Relaxed structures from a DFT study of an O vacancy holding one H in amorphous In-Ga-Zn oxide (In:Ga:Zn = 1:1:2)

They can include metastable forms and reference structures, such as a clean host or a free molecule. Learned potentials proposed many of the starting structures, and made any amorphous part.

A periodic cell (Ga18HIn18O89Zn36, charge +1), relaxed in r2SCAN:
162
Lattice="12.8336 0 0 0 12.8336 0 0 0 12.8336" pbc="T T T"
Zn 4.896 7.926 0.036
O 7.836 9.356 0.022
Zn 5.713 12.305 0.008
O 2.191 12.61 0.039
O 3.055 7.216 0.067
O 11.463 5.365 0.154
O 8.104 5.923 0.208
Zn 11.791 1.72 0.584
O 7.598 12.695 0.631
Zn 8.104 7.653 1.034
Ga 8.282 1.647 1.102
O 3.652 2.082 1.133
O 12.444 12.742 1.106
O 0.644 7.149 1.228
O 10.138 7.838 1.212
Zn 3.072 11.213 1.292
Ga 2.133 1.081 1.404
O 10.102 1.405 1.426
O 0.795 2.382 1.422
O 1.585 10.067 1.362
O 9.944 10.662 1.37
Zn 7.943 10.828 1.36
O 5.559 4.59 1.466
Ga 2.229 6.216 1.458
O 4.885 11.494 1.537
O 5.477 7.761 1.835
In 11.609 6.499 1.957
In 10.776 12.39 2.242
Zn 4.13 3.538 2.266
Zn 10.376 9.187 2.597
O 2.545 4.779 2.653
O 7.825 2.146 2.801
In 6.342 5.962 2.774
Zn 1.099 8.771 2.837
O 2.496 0.017 2.896
Zn 0.752 3.648 2.853
O 7.97 7.192 2.905
O 2.637 7.48 3.012
O 7.106 10.539 3.074
Ga 4.388 8.104 3.243
O 12.037 8.453 3.225
O 12.168 5.008 3.274
Ga 5.38 11.109 3.264
Zn 1.052 11.823 3.575
O 9.249 12.415 3.656
Zn 6.52 2.898 3.936
O 4.242 9.79 3.934
O 12.134 12.448 3.87
O 4.618 2.737 4.048
Zn 3.743 0.881 4.181
O 4.888 6.61 4.311
O 9.416 9.4 4.303
Ga 8.415 10.939 4.305
In 9.084 1.525 4.412
O 1.156 10.106 4.437
O 7.047 4.809 4.455
In 2.937 5.777 4.514
Ga 8.457 7.818 4.542
O 5.243 12.44 4.522
O 0.726 3.301 4.768
Zn 11.994 9.504 4.844
O 9.778 6.548 4.955
Ga 12.58 4.837 5.096
Ga 8.81 5.008 5.215
O 1.083 6.164 5.316
Zn 2.839 9.844 5.317
O 9.349 3.319 5.366
O 7.198 1.548 5.545
Ga 11.703 12.606 5.635
O 7.079 7.828 5.73
O 3.069 1.346 5.942
Ga 6.457 12.752 5.899
O 10.317 0.873 6.022
O 7.736 11.383 5.958
O 11.207 10.869 6.09
Zn 1.31 2.159 6.175
O 3.761 4.94 6.238
In 4.376 2.878 6.289
In 6.094 5.872 6.26
O 2.772 8.2 6.403
O 12.177 8.236 6.353
H 3.077 11.254 6.519
O 0.381 0.391 6.553
Zn 10.778 6.785 6.63
Ga 1.025 7.486 6.574
O 11.664 5.007 6.665
Zn 7.882 2.942 6.837
O 8.129 5.344 6.923
Zn 7.07 9.285 6.995
O 6.098 3.718 7.087
Zn 9.438 11.311 7.149
O 5.182 9.669 7.331
O 5.597 12.606 7.524
Zn 11.956 9.819 7.55
Ga 4.306 11.278 7.578
Ga 4.152 8.18 7.716
O 8.773 9.626 7.748
O 1.387 3.398 7.775
Zn 10.422 1.565 7.852
Zn 2.86 4.715 7.948
O 5.325 6.809 8
Ga 1.048 12.331 7.958
Zn 12.487 4.124 8.205
O 0.806 10.605 8.214
O 0.77 6.954 8.291
O 8.983 2.85 8.435
O 10.329 12.438 8.414
O 3.928 2.962 8.451
O 10.075 6.797 8.472
In 8.945 5.02 8.811
O 11.757 2.376 9.011
Zn 2.255 2.43 9.247
O 1.62 0.513 9.335
In 5.713 3.541 9.251
O 3.258 8.46 9.31
O 11.516 9.177 9.298
O 3.976 11.564 9.379
In 9.292 8.714 9.486
Ga 2.019 7.154 9.603
O 6.706 1.752 9.709
O 2.924 5.569 9.673
In 11.825 7.086 9.689
In 5.717 12.795 9.721
Zn 6.192 6.808 9.833
O 7.076 5.005 9.851
O 12.376 5.077 10.021
O 7.246 8.454 10.026
Zn 0.199 10.187 10.098
Zn 12.713 1.156 10.206
Ga 10.515 12.072 10.169
Zn 3.594 9.99 10.51
In 8.531 2.361 10.557
Zn 11.346 3.553 10.665
O 9.581 4.267 10.741
O 12.295 12.105 10.702
O 9.575 10.635 10.929
Zn 2.764 0.142 10.981
O 9.598 0.635 11.046
O 0.795 7.333 10.985
O 6.763 11.47 11.002
O 10.161 7.561 11.11
O 2.464 2.215 11.152
Ga 6.72 9.617 11.338
O 1.805 10.243 11.26
O 4.994 3.777 11.367
O 4.675 0.412 11.528
In 3.634 5.415 11.611
O 5.448 6.464 11.64
O 12.412 2.368 11.739
O 4.948 9.532 11.815
Zn 8.417 12.132 11.762
Zn 0.191 5.621 11.934
Zn 4.234 2.21 12.136
Zn 9.782 5.79 12.127
O 12.287 9.629 12.274
Zn 1.296 3.072 12.412
In 6.66 4.65 12.41
In 10.268 9.256 12.447
O 7.725 2.71 12.522
In 1.326 8.585 12.61
In 0.407 11.441 12.636
O 1.892 4.889 12.699

A periodic cell (Ga18HIn18O89Zn36, charge +1), relaxed in HSE06:
162
Lattice="12.8336 0 0 0 12.8336 0 0 0 12.8336" pbc="T T T"
Zn 4.886 7.914 0.03
O 7.842 9.354 0.026
Zn 5.718 12.324 0.033
O 2.182 12.614 0.045
O 3.042 7.214 0.053
O 11.465 5.376 0.152
O 8.1 5.915 0.175
Zn 11.807 1.708 0.581
O 7.603 12.694 0.631
Zn 8.125 7.63 1.024
Ga 8.29 1.645 1.105
O 3.649 2.095 1.124
O 12.436 12.724 1.106
O 0.644 7.148 1.208
O 10.149 7.84 1.21
O 1.592 10.06 1.343
Zn 3.066 11.226 1.288
Ga 2.145 1.087 1.407
O 10.105 1.391 1.403
O 0.805 2.378 1.416
Ga 2.229 6.226 1.45
O 9.951 10.663 1.377
Zn 7.951 10.82 1.367
O 5.593 4.582 1.507
O 4.878 11.502 1.553
O 5.453 7.749 1.837
In 11.62 6.507 1.94
In 10.77 12.395 2.239
Zn 4.133 3.539 2.27
O 2.551 4.795 2.646
Zn 10.379 9.184 2.601
O 7.841 2.132 2.807
Zn 0.745 3.656 2.842
In 6.324 5.983 2.799
Zn 1.1 8.79 2.826
O 2.494 0.036 2.904
O 7.954 7.194 2.9
O 2.627 7.485 3.004
O 7.104 10.56 3.079
Ga 4.372 8.109 3.238
O 12.044 8.462 3.221
O 12.172 5.029 3.263
Ga 5.378 11.111 3.274
Zn 1.044 11.853 3.587
O 9.258 12.418 3.661
Zn 6.54 2.913 3.929
O 4.243 9.788 3.934
O 12.116 12.437 3.87
O 4.638 2.738 4.047
Zn 3.762 0.884 4.195
O 4.871 6.624 4.311
O 9.397 9.398 4.293
Ga 8.417 10.944 4.303
In 9.073 1.511 4.43
O 1.168 10.126 4.431
O 7.037 4.829 4.465
In 2.937 5.785 4.504
Ga 8.452 7.815 4.533
O 5.242 12.425 4.547
O 0.706 3.298 4.752
Zn 12.026 9.506 4.849
O 9.762 6.548 4.96
Ga 12.586 4.841 5.08
Ga 8.802 5.009 5.213
O 9.322 3.318 5.342
O 1.095 6.158 5.316
Zn 2.841 9.837 5.318
O 7.199 1.534 5.553
Ga 11.693 12.603 5.634
O 7.084 7.811 5.73
O 3.08 1.38 5.943
Ga 6.461 12.743 5.916
O 10.329 0.889 6.018
O 7.748 11.388 5.954
O 11.208 10.867 6.096
Zn 1.307 2.164 6.162
O 3.748 4.947 6.224
In 4.373 2.91 6.276
In 6.11 5.873 6.279
O 12.187 8.231 6.349
O 2.76 8.206 6.415
O 0.389 0.376 6.53
O 11.676 5.008 6.648
Zn 10.776 6.775 6.633
Ga 1.024 7.472 6.575
H 3.075 11.28 6.558
Zn 7.876 2.95 6.829
O 8.134 5.328 6.926
Zn 7.064 9.261 7.001
O 6.089 3.725 7.08
Zn 9.436 11.289 7.159
O 5.174 9.666 7.335
Zn 11.969 9.808 7.549
O 5.62 12.588 7.548
Ga 4.319 11.276 7.601
Ga 4.144 8.179 7.716
O 1.39 3.395 7.771
O 8.755 9.619 7.776
Zn 10.406 1.555 7.865
Zn 2.857 4.716 7.947
Ga 1.045 12.334 7.945
O 5.327 6.82 7.992
Zn 12.494 4.125 8.199
O 0.793 10.619 8.223
O 0.765 6.954 8.291
O 8.963 2.843 8.441
O 3.938 2.99 8.446
O 10.324 12.428 8.419
O 10.07 6.777 8.483
In 8.938 5.007 8.811
O 11.757 2.376 9.003
Zn 2.278 2.406 9.222
In 5.72 3.536 9.249
O 1.612 0.509 9.323
O 3.248 8.46 9.304
O 11.51 9.164 9.294
O 3.99 11.568 9.396
In 9.294 8.702 9.494
Ga 2.006 7.161 9.601
O 6.691 1.753 9.729
O 2.922 5.587 9.671
In 11.817 7.086 9.689
In 5.73 12.785 9.74
O 7.069 5.001 9.818
Zn 6.2 6.801 9.844
O 12.367 5.088 10.019
O 7.26 8.444 10.045
Zn 0.186 10.198 10.104
Zn 12.71 1.157 10.207
Ga 10.507 12.073 10.172
Zn 3.594 9.98 10.514
In 8.514 2.363 10.563
Zn 11.352 3.551 10.647
O 9.576 4.248 10.728
O 12.284 12.109 10.712
O 9.586 10.634 10.942
Zn 2.769 0.143 10.985
O 9.575 0.637 11.023
O 0.785 7.346 10.977
O 6.772 11.462 10.997
O 2.47 2.202 11.138
O 10.168 7.572 11.111
Ga 6.731 9.614 11.345
O 1.801 10.242 11.267
O 4.999 3.785 11.374
O 4.685 0.407 11.536
In 3.631 5.413 11.594
O 5.439 6.443 11.648
O 12.414 2.373 11.736
O 4.96 9.516 11.807
Zn 8.419 12.127 11.764
Zn 0.194 5.632 11.931
Zn 4.234 2.208 12.124
Zn 9.785 5.775 12.114
O 12.286 9.637 12.279
Zn 1.306 3.064 12.402
In 6.645 4.638 12.449
O 7.723 2.712 12.531
In 10.276 9.258 12.451
In 1.319 8.587 12.602
In 0.407 11.437 12.642
O 1.898 4.887 12.68

A periodic cell (Ga18HIn18O89Zn36, net moment 1 μB), relaxed in r2SCAN:
162
Lattice="12.8336 0 0 0 12.8336 0 0 0 12.8336" pbc="T T T"
O 7.805 9.389 0.046
O 11.461 5.287 0.122
O 3.041 7.154 0.055
Zn 4.869 7.941 0.071
O 2.243 12.533 0.105
O 8.141 5.915 0.177
Zn 11.805 1.624 0.414
Zn 5.693 12.6 0.463
O 7.633 12.703 0.708
Zn 8.115 7.646 0.954
O 12.373 12.679 1.039
Ga 8.341 1.673 1.1
O 3.664 2.047 1.121
O 0.602 7.052 1.125
O 10.097 7.81 1.145
O 0.813 2.325 1.318
O 1.668 9.921 1.322
O 10.141 1.435 1.381
O 9.88 10.67 1.429
Ga 2.145 1.033 1.454
Ga 2.202 6.217 1.465
Zn 7.88 10.779 1.454
Zn 3.029 11.179 1.515
O 5.731 4.546 1.629
O 4.851 11.545 1.756
In 11.559 6.457 1.894
O 5.297 7.872 1.909
Zn 4.065 3.534 2.224
In 10.735 12.422 2.253
O 2.494 4.741 2.579
Zn 10.324 9.14 2.554
Zn 0.672 3.615 2.724
O 7.791 2.156 2.787
In 6.256 6.189 2.825
Zn 0.965 8.682 2.756
O 7.907 7.391 2.861
O 2.396 12.739 2.906
O 2.525 7.399 3.008
O 12.13 4.968 3.212
O 11.903 8.241 3.169
O 7.064 10.558 3.197
Ga 4.177 8.173 3.321
Zn 6.521 3.356 3.423
Ga 5.33 11.07 3.462
O 9.181 12.45 3.68
Zn 0.928 11.773 3.783
O 12.05 12.574 3.892
O 4.728 3.31 4.038
O 4.029 9.851 4.003
O 9.44 9.421 4.309
O 0.881 9.886 4.299
O 7.094 5.033 4.447
O 4.812 6.719 4.361
Ga 8.422 10.953 4.385
In 8.87 1.508 4.499
In 2.981 5.634 4.484
Ga 8.45 7.85 4.538
Zn 3.318 0.281 4.653
O 0.709 3.335 4.668
Zn 11.828 9.362 4.795
O 5.131 12.331 4.787
O 9.773 6.575 4.917
Ga 12.57 4.887 5.017
Ga 8.804 5.051 5.271
O 1.134 6.133 5.309
O 9.215 3.322 5.401
Zn 2.515 10.016 5.381
O 1.939 11.966 5.567
O 7.084 1.49 5.744
O 7.064 7.926 5.72
Ga 11.575 12.575 5.651
O 3.166 1.62 5.964
O 11.046 10.836 6.048
O 7.717 11.358 6.044
O 10.225 0.88 6.054
Zn 1.59 2.632 6.128
In 4.677 2.973 6.123
Ga 6.393 12.687 6.106
O 3.832 4.98 6.262
In 6.123 5.986 6.293
O 12.138 8.174 6.329
O 2.734 8.329 6.418
Ga 1.033 7.497 6.531
O 11.653 4.992 6.59
Zn 10.738 6.758 6.639
Zn 7.879 2.898 6.898
O 8.195 5.542 6.961
O 6.219 3.873 7.148
Zn 7.089 9.303 7.081
H 3.019 11.073 7.188
Ga 1.113 12.265 7.207
Zn 9.392 11.331 7.253
Zn 11.849 9.772 7.489
O 5.267 9.721 7.592
Ga 4.133 8.265 7.712
O 1.452 3.523 7.811
O 8.835 9.582 7.77
O 5.612 12.589 7.769
Zn 10.397 1.591 7.858
O 0.698 10.65 7.923
Ga 4.319 11.287 7.936
Zn 3 4.714 7.98
O 5.311 6.886 8.023
Zn 12.516 4.188 8.165
O 0.785 6.958 8.256
O 4.038 2.968 8.383
O 8.989 2.889 8.469
O 10.129 6.798 8.505
O 10.232 12.499 8.492
O 1.429 0.554 8.601
In 8.954 5.048 8.833
O 11.776 2.422 8.904
Zn 2.432 2.151 8.977
In 5.75 3.583 9.279
O 3.218 8.527 9.309
O 11.583 9.214 9.309
In 9.345 8.72 9.525
O 3.028 5.64 9.649
Ga 2.032 7.163 9.56
In 11.876 7.12 9.694
O 6.759 1.826 9.764
Zn 0.343 10.402 9.806
O 4 11.69 9.756
In 5.858 0.009 9.915
Zn 0.013 1.095 9.889
O 7.097 5.042 9.907
Zn 6.194 6.83 9.862
O 12.386 5.084 9.995
O 7.308 8.413 10.079
Ga 10.555 12.117 10.229
In 8.59 2.376 10.602
Zn 11.41 3.506 10.594
Zn 3.582 9.935 10.619
O 12.371 12.121 10.64
O 9.642 4.254 10.736
O 6.98 11.386 10.806
O 2.5 1.879 10.957
O 0.833 7.281 10.969
O 9.662 10.653 10.981
O 10.214 7.571 11.122
Zn 3.017 12.783 11.143
O 9.618 0.64 11.155
O 1.738 10.243 11.184
Ga 6.741 9.63 11.328
O 4.975 3.8 11.398
O 12.482 2.242 11.572
In 3.628 5.45 11.602
O 5.467 6.47 11.703
O 4.908 0.474 11.76
O 4.982 9.519 11.836
Zn 8.432 12.091 11.838
Zn 0.211 5.545 11.922
Zn 4.188 2.232 12.1
Zn 9.812 5.783 12.082
Zn 1.364 2.905 12.227
O 7.737 2.734 12.55
In 6.664 4.658 12.452
In 10.29 9.276 12.465
O 12.286 9.609 12.497
O 1.904 4.732 12.572
In 1.286 8.556 12.565
In 0.434 11.417 12.592

A periodic cell (Ga18HIn18O89Zn36, net moment 1 μB), relaxed in HSE06:
162
Lattice="12.8336 0 0 0 12.8336 0 0 0 12.8336" pbc="T T T"
O 3.033 7.147 0.041
O 7.805 9.388 0.05
O 11.463 5.309 0.122
O 8.128 5.911 0.149
Zn 4.86 7.927 0.057
O 2.237 12.541 0.111
Zn 11.829 1.617 0.419
Zn 5.7 12.612 0.48
O 7.638 12.705 0.706
Zn 8.125 7.633 0.948
O 12.373 12.664 1.032
Ga 8.357 1.67 1.099
O 3.65 2.072 1.117
O 0.612 7.055 1.12
O 10.103 7.814 1.138
O 0.818 2.326 1.327
O 1.679 9.919 1.306
O 10.152 1.415 1.363
O 9.89 10.674 1.429
Ga 2.153 1.041 1.461
Ga 2.21 6.225 1.459
Zn 7.891 10.779 1.454
Zn 3.02 11.201 1.52
O 5.749 4.543 1.657
O 4.847 11.557 1.768
In 11.572 6.473 1.881
O 5.294 7.85 1.897
In 10.743 12.42 2.247
Zn 4.071 3.534 2.258
O 2.507 4.767 2.595
Zn 10.316 9.138 2.551
Zn 0.667 3.626 2.729
Zn 0.968 8.706 2.746
O 7.833 2.147 2.789
In 6.245 6.191 2.84
O 7.895 7.38 2.856
O 2.402 12.757 2.916
O 2.53 7.418 2.999
O 12.124 4.991 3.201
O 11.909 8.258 3.153
O 7.067 10.58 3.196
Ga 4.188 8.18 3.304
Zn 6.561 3.352 3.424
Ga 5.336 11.083 3.466
O 9.21 12.442 3.694
Zn 0.944 11.792 3.813
O 12.048 12.548 3.886
O 4.777 3.194 4.027
O 4.05 9.847 3.998
O 9.424 9.413 4.296
O 0.894 9.895 4.299
O 4.801 6.726 4.353
Ga 8.428 10.953 4.38
In 8.89 1.495 4.505
O 7.088 5.045 4.451
In 2.946 5.709 4.485
Ga 8.447 7.843 4.527
Zn 3.338 0.294 4.673
O 0.673 3.342 4.668
Zn 11.851 9.354 4.796
O 5.143 12.325 4.804
O 9.761 6.575 4.924
Ga 12.552 4.897 5.007
Ga 8.804 5.049 5.259
O 1.104 6.157 5.3
O 9.2 3.324 5.369
Zn 2.533 10.007 5.372
O 1.967 11.96 5.586
Ga 11.566 12.562 5.639
O 7.075 7.906 5.721
O 7.145 1.445 5.757
O 10.266 0.911 6.041
O 3.147 1.645 5.969
O 11.037 10.832 6.049
O 7.719 11.335 6.04
Zn 1.564 2.646 6.125
In 4.637 3.009 6.102
Ga 6.409 12.674 6.118
O 3.775 4.973 6.226
In 6.154 5.985 6.307
O 12.131 8.178 6.337
O 2.722 8.318 6.423
Ga 1.018 7.499 6.542
O 11.65 4.998 6.584
Zn 10.729 6.755 6.649
Zn 7.87 2.91 6.875
O 8.201 5.507 6.958
O 6.193 3.869 7.119
Zn 7.085 9.298 7.069
H 3.014 11.081 7.227
Ga 1.148 12.254 7.226
Zn 9.388 11.305 7.26
Zn 11.858 9.779 7.49
O 5.256 9.711 7.582
Ga 4.126 8.259 7.708
O 1.443 3.525 7.815
O 8.817 9.572 7.798
O 5.632 12.57 7.783
Zn 10.379 1.583 7.865
O 0.695 10.657 7.939
Zn 2.986 4.721 7.978
O 5.303 6.881 8.004
Ga 4.333 11.28 7.952
Zn 12.509 4.187 8.166
O 0.776 6.966 8.263
O 4.036 3.002 8.387
O 8.962 2.882 8.468
O 10.115 6.78 8.518
O 10.222 12.489 8.49
O 1.429 0.562 8.605
In 8.951 5.029 8.831
O 11.763 2.424 8.903
Zn 2.44 2.157 8.972
In 5.755 3.576 9.265
O 3.214 8.523 9.302
O 11.571 9.203 9.305
In 9.337 8.704 9.533
O 3.018 5.657 9.649
Ga 2.02 7.173 9.565
In 11.864 7.122 9.696
O 6.739 1.825 9.783
Zn 0.323 10.401 9.82
O 4.014 11.692 9.767
In 5.865 0 9.928
Zn 0.001 1.094 9.884
O 7.088 5.037 9.86
Zn 6.2 6.822 9.867
O 12.37 5.098 9.996
O 7.311 8.406 10.094
Ga 10.542 12.117 10.226
In 8.569 2.378 10.603
Zn 11.411 3.507 10.587
Zn 3.579 9.932 10.614
O 12.354 12.123 10.645
O 9.631 4.236 10.726
O 6.98 11.381 10.806
O 2.517 1.886 10.957
O 0.821 7.297 10.966
O 9.667 10.653 10.993
O 9.591 0.644 11.126
O 10.215 7.581 11.122
O 1.734 10.24 11.191
Zn 3.03 12.797 11.155
Ga 6.746 9.628 11.334
O 4.988 3.807 11.404
O 12.486 2.249 11.572
In 3.627 5.441 11.587
O 5.459 6.447 11.704
O 4.919 0.473 11.767
O 4.987 9.503 11.823
Zn 8.432 12.088 11.837
Zn 0.216 5.556 11.92
Zn 4.2 2.234 12.099
Zn 9.81 5.77 12.076
Zn 1.371 2.901 12.228
In 6.65 4.647 12.486
In 10.301 9.278 12.463
O 12.289 9.617 12.497
O 7.741 2.737 12.558
O 1.91 4.734 12.561
In 1.279 8.558 12.563
In 0.439 11.415 12.591

A periodic cell (Ga18HIn18O89Zn36, charge -1), relaxed in r2SCAN:
162
Lattice="12.8336 0 0 0 12.8336 0 0 0 12.8336" pbc="T T T"
O 3.043 7.174 0.043
Zn 4.879 7.891 0.033
O 2.219 12.592 0.002
O 11.445 5.356 0.14
O 7.849 9.387 0.076
Zn 5.733 12.377 0.11
O 8.085 5.937 0.205
Zn 11.767 1.67 0.482
O 7.634 12.73 0.702
O 12.457 12.738 1.043
Ga 8.344 1.664 1.149
O 3.587 2.1 1.141
Zn 8.066 7.664 1.053
O 0.631 7.112 1.211
O 10.084 7.815 1.168
O 1.647 9.994 1.322
Ga 2.076 1.055 1.38
O 0.755 2.378 1.385
Ga 2.216 6.18 1.439
O 9.978 10.692 1.421
Zn 7.99 10.864 1.41
Zn 3.052 11.246 1.386
O 10.154 1.384 1.467
O 5.564 4.568 1.476
O 4.895 11.508 1.583
O 5.482 7.717 1.821
In 11.581 6.479 1.948
Zn 4.123 3.518 2.283
In 10.908 12.382 2.327
O 2.527 4.748 2.646
Zn 10.341 9.152 2.567
Zn 0.728 3.608 2.844
In 6.339 5.944 2.787
Zn 1.02 8.711 2.777
O 2.493 0.004 2.851
O 7.899 2.175 2.853
O 7.953 7.201 2.932
O 2.635 7.43 2.971
O 7.14 10.569 3.112
Ga 4.37 8.084 3.212
O 11.927 8.287 3.196
O 12.152 4.976 3.271
Ga 5.394 11.096 3.302
O 9.335 12.424 3.716
O 4.252 9.757 3.886
O 12.28 12.429 3.936
O 4.657 2.733 4.041
Zn 6.551 2.883 3.965
Zn 1.259 11.797 3.992
Zn 3.725 0.838 4.179
O 4.873 6.604 4.306
O 9.426 9.407 4.315
Ga 8.449 10.969 4.344
O 0.96 9.854 4.372
In 9.129 1.529 4.477
O 7.018 4.82 4.48
In 2.91 5.776 4.496
O 5.271 12.454 4.535
Ga 8.42 7.852 4.57
O 0.769 3.33 4.777
Zn 11.881 9.438 4.807
O 9.724 6.564 4.982
Ga 12.596 4.854 5.087
H 2.607 11.628 5.145
Zn 2.757 9.976 5.227
Ga 8.751 5.034 5.272
O 1.073 6.209 5.316
O 9.28 3.344 5.439
O 7.22 1.509 5.588
O 7.01 7.939 5.716
Ga 11.802 12.594 5.707
O 3.08 1.425 5.901
O 10.477 0.974 6.006
O 7.704 11.385 5.98
Ga 6.401 12.742 5.98
O 11.114 10.893 6.085
Zn 1.267 2.107 6.173
O 3.754 4.99 6.245
In 4.38 2.929 6.266
In 6.041 5.964 6.272
O 12.108 8.234 6.356
O 2.733 8.339 6.361
Ga 1.009 7.59 6.527
O 0.518 0.306 6.57
O 11.658 5.001 6.646
Zn 10.765 6.776 6.632
Zn 7.842 2.909 6.876
O 8.067 5.465 6.952
Zn 6.921 9.434 6.968
O 6.097 3.756 7.093
Zn 9.41 11.274 7.19
O 5.026 9.923 7.318
Zn 11.953 9.867 7.514
O 5.563 12.687 7.618
Ga 4.097 8.372 7.682
Ga 4.037 11.544 7.714
Ga 1.678 12.172 7.708
Zn 10.411 1.589 7.845
O 1.378 3.377 7.767
O 8.647 9.635 7.78
Zn 2.815 4.705 7.944
O 5.3 7 7.965
O 0.774 10.622 8.111
Zn 12.484 4.118 8.185
O 0.781 7.009 8.249
O 8.981 2.891 8.444
O 3.925 2.995 8.438
O 10.153 12.499 8.446
O 10.07 6.805 8.474
In 8.916 5.05 8.814
O 11.754 2.376 8.988
Zn 2.282 2.316 9.183
O 1.663 0.434 9.296
In 5.707 3.552 9.258
O 3.244 8.52 9.32
O 11.491 9.217 9.282
In 9.275 8.725 9.48
O 2.939 5.614 9.635
Ga 2.022 7.195 9.568
O 4.065 11.635 9.646
O 6.75 1.799 9.727
In 11.835 7.13 9.662
O 7.044 5.054 9.834
Zn 6.142 6.862 9.808
In 5.811 12.812 9.805
Zn 0.258 10.32 9.945
O 12.353 5.095 9.986
Zn 12.787 1.088 10.056
O 7.252 8.457 10.101
Ga 10.499 12.097 10.173
In 8.56 2.383 10.591
Zn 11.357 3.536 10.627
Zn 3.601 9.993 10.584
O 9.589 4.287 10.738
O 12.274 12.086 10.688
Zn 2.87 0.109 10.939
O 0.794 7.309 10.961
O 9.577 10.656 10.955
O 9.618 0.66 11.105
O 2.497 2.21 11.118
O 10.165 7.573 11.095
O 6.814 11.482 11.091
O 1.757 10.206 11.221
O 4.995 3.79 11.366
Ga 6.73 9.637 11.398
O 4.79 0.505 11.615
In 3.604 5.407 11.58
O 5.424 6.458 11.617
O 12.424 2.315 11.655
Zn 8.462 12.146 11.844
Zn 0.169 5.6 11.905
O 4.961 9.513 11.863
Zn 9.77 5.825 12.117
Zn 4.207 2.245 12.168
Zn 1.289 3.025 12.363
In 6.646 4.661 12.414
In 10.264 9.265 12.449
O 12.273 9.601 12.406
O 7.773 2.736 12.571
In 1.306 8.56 12.587
In 0.439 11.407 12.61
O 1.866 4.857 12.667

A periodic cell (Ga18HIn18O89Zn36, charge -1), relaxed in HSE06:
162
Lattice="12.8336 0 0 0 12.8336 0 0 0 12.8336" pbc="T T T"
O 3.033 7.173 0.029
Zn 4.871 7.887 0.025
O 2.211 12.598 0.009
O 11.446 5.367 0.141
O 7.849 9.386 0.075
O 8.082 5.93 0.176
Zn 5.732 12.413 0.152
Zn 11.785 1.659 0.483
O 7.637 12.728 0.699
Zn 8.083 7.645 1.039
O 12.435 12.717 1.035
O 3.6 2.111 1.134
Ga 8.351 1.663 1.153
O 0.634 7.107 1.19
O 10.093 7.816 1.164
O 1.655 9.988 1.306
Ga 2.101 1.064 1.382
O 0.771 2.37 1.38
Ga 2.218 6.188 1.43
O 9.978 10.69 1.431
Zn 7.99 10.854 1.414
Zn 3.042 11.262 1.393
O 10.155 1.377 1.452
O 5.596 4.564 1.517
O 4.889 11.514 1.602
O 5.455 7.707 1.822
In 11.595 6.489 1.934
Zn 4.131 3.517 2.292
In 10.896 12.385 2.322
O 2.536 4.762 2.64
Zn 10.333 9.144 2.57
Zn 0.721 3.613 2.834
In 6.322 5.97 2.81
Zn 1.021 8.727 2.765
O 2.495 0.019 2.856
O 7.908 2.157 2.86
O 7.935 7.212 2.926
O 2.626 7.431 2.964
O 7.136 10.585 3.118
Ga 4.354 8.089 3.209
O 11.933 8.295 3.182
O 12.158 4.996 3.26
Ga 5.392 11.097 3.314
O 9.338 12.424 3.72
O 4.25 9.757 3.885
O 12.256 12.423 3.93
O 4.674 2.731 4.046
Zn 6.568 2.899 3.96
Zn 1.246 11.822 3.998
Zn 3.737 0.827 4.206
O 4.86 6.618 4.308
O 9.41 9.404 4.308
Ga 8.449 10.972 4.342
O 0.969 9.871 4.358
In 9.115 1.512 4.495
O 7.01 4.841 4.486
In 2.913 5.785 4.486
Ga 8.414 7.85 4.565
O 5.274 12.44 4.56
O 0.741 3.318 4.76
Zn 11.908 9.431 4.808
O 9.708 6.563 4.987
Ga 12.602 4.853 5.073
Zn 2.753 9.975 5.225
H 2.608 11.648 5.16
Ga 8.745 5.033 5.268
O 1.087 6.196 5.317
O 9.257 3.341 5.414
O 7.225 1.493 5.601
O 7.018 7.923 5.724
Ga 11.79 12.592 5.702
O 3.091 1.452 5.912
O 10.474 0.973 6.008
O 7.713 11.38 5.98
Ga 6.409 12.732 5.999
O 11.12 10.888 6.09
Zn 1.267 2.112 6.166
O 3.744 4.994 6.229
In 4.378 2.956 6.256
In 6.056 5.966 6.289
O 12.121 8.225 6.351
O 2.722 8.339 6.373
O 0.522 0.296 6.542
Ga 1.013 7.569 6.531
O 11.668 5.002 6.629
Zn 10.765 6.766 6.634
Zn 7.836 2.919 6.868
O 8.073 5.445 6.953
Zn 6.921 9.419 6.98
O 6.088 3.762 7.086
Zn 9.413 11.259 7.196
O 5.022 9.919 7.33
Zn 11.971 9.855 7.512
O 5.582 12.669 7.639
Ga 4.09 8.372 7.684
Ga 4.043 11.547 7.73
Ga 1.673 12.177 7.699
O 1.383 3.382 7.764
O 8.641 9.632 7.805
Zn 10.396 1.576 7.859
Zn 2.818 4.711 7.944
O 5.297 7.005 7.958
O 0.771 10.635 8.119
Zn 12.49 4.121 8.179
O 0.776 7.006 8.252
O 8.96 2.884 8.449
O 3.937 3.024 8.437
O 10.066 6.785 8.482
O 10.155 12.486 8.455
In 8.91 5.036 8.813
O 11.752 2.379 8.978
Zn 2.304 2.307 9.164
O 1.654 0.445 9.283
In 5.715 3.549 9.256
O 3.234 8.518 9.316
O 11.488 9.203 9.276
In 9.28 8.714 9.484
O 2.933 5.629 9.638
Ga 2.01 7.2 9.569
O 6.732 1.8 9.748
In 11.828 7.129 9.663
O 4.062 11.649 9.661
O 7.038 5.052 9.8
Zn 6.154 6.857 9.818
In 5.814 12.805 9.82
Zn 0.25 10.332 9.948
O 12.344 5.106 9.986
Zn 12.781 1.09 10.055
O 7.269 8.447 10.112
Ga 10.493 12.097 10.182
In 8.54 2.385 10.598
Zn 11.361 3.535 10.611
Zn 3.6 9.99 10.581
O 9.582 4.268 10.727
O 12.265 12.091 10.697
Zn 2.871 0.112 10.939
O 0.783 7.323 10.956
O 9.592 10.655 10.972
O 9.594 0.664 11.086
O 2.507 2.198 11.108
O 10.172 7.583 11.094
O 6.834 11.47 11.054
O 1.752 10.207 11.228
O 5.003 3.802 11.375
Ga 6.741 9.637 11.393
O 4.803 0.499 11.626
In 3.605 5.409 11.567
O 5.42 6.441 11.626
O 12.425 2.323 11.654
O 4.973 9.5 11.845
Zn 8.457 12.142 11.839
Zn 0.174 5.614 11.907
Zn 9.773 5.811 12.105
Zn 4.213 2.244 12.153
Zn 1.298 3.02 12.352
O 12.274 9.608 12.416
In 6.632 4.651 12.454
In 10.274 9.266 12.451
O 7.769 2.737 12.581
O 1.876 4.856 12.649
In 1.299 8.564 12.58
In 0.44 11.405 12.615
